Relaxed surfaces of Ti2CN (P4/mmm)

Miller indices refer to the conventional cell with roughly a = 3.0 Å, c = 4.2 Å. A slab's termination, or an adsorbate's site, needn't be the most stable one. Unless it was free, the lattice is the bulk crystal's, which may come from another functional.

A (001) slab (4 C, 4 N and 8 Ti atoms), relaxed in PBEsol with the first 8 atoms held:
16
Lattice="3.0032 0 0 0 3.0032 0 0 0 29.5528" pbc="T T F"
Ti 0 0 11.594
N 1.502 1.502 11.594
C 0 0 13.715
Ti 1.502 1.502 13.715
Ti 0 0 15.837
N 1.502 1.502 15.837
C 0 0 17.959
Ti 1.502 1.502 17.959
N 1.502 1.502 7.32
Ti 0 0 7.458
C 0 0 9.447
Ti 1.502 1.502 9.513
Ti 0 0 20.058
N 1.502 1.502 20.101
Ti 1.502 1.502 22.1
C 0 0 22.225

A (110) slab (7 C, 7 N and 14 Ti atoms), relaxed in PBEsol:
28
Lattice="4.2437 0 0 0 4.2472 0 0 0 27.4415" pbc="T T F"
C 2.122 0 7.291
N 0 2.124 7.36
Ti 2.122 2.124 7.425
Ti 0 0 7.475
C 2.122 2.124 9.444
N 0 0 9.463
Ti 2.122 0 9.498
Ti 0 2.124 9.504
Ti 0 0 11.571
C 2.122 0 11.595
N 0 2.124 11.616
Ti 2.122 2.124 11.603
N 0 0 13.721
Ti 2.122 0 13.721
Ti 0 2.124 13.721
C 2.122 2.124 13.721
C 2.122 0 15.846
N 0 2.124 15.825
Ti 2.122 2.124 15.839
Ti 0 0 15.87
Ti 2.122 0 17.943
Ti 0 2.124 17.937
N 0 0 17.978
C 2.122 2.124 17.997
Ti 0 0 19.966
Ti 2.122 2.124 20.016
N 0 2.124 20.081
C 2.122 0 20.151
